Relaxed crystal structures

Sr2FeRuO6 (P4/mmm), relaxed in r2SCAN+U:
{"group": "P4/mmm", "cell": {"a": 3.897, "c": 8}, "sites": [["Sr", "2h", 0.5, 0.5, 0.2274], ["Fe", "1a", 0, 0, 0], ["Ru", "1b", 0, 0, 0.5], ["O", "2f", 0, 0.5, 0], ["O", "2e", 0, 0.5, 0.5], ["O", "2g", 0, 0, 0.2597]]}

Ni3Fe2O6 (C2/m), relaxed in r2SCAN+U:
{"group": "C2/m", "cell": {"a": 5.094, "b": 8.954, "c": 5.081, "beta": 108.74}, "sites": [["Ni", "4g", 0, 0.1647, 0], ["Ni", "2c", 0, 0, 0.5], ["Fe", "4h", 0, 0.3392, 0.5], ["O", "4i", 0.2473, 0, 0.2661], ["O", "8j", 0.2614, 0.32, 0.2635]]}
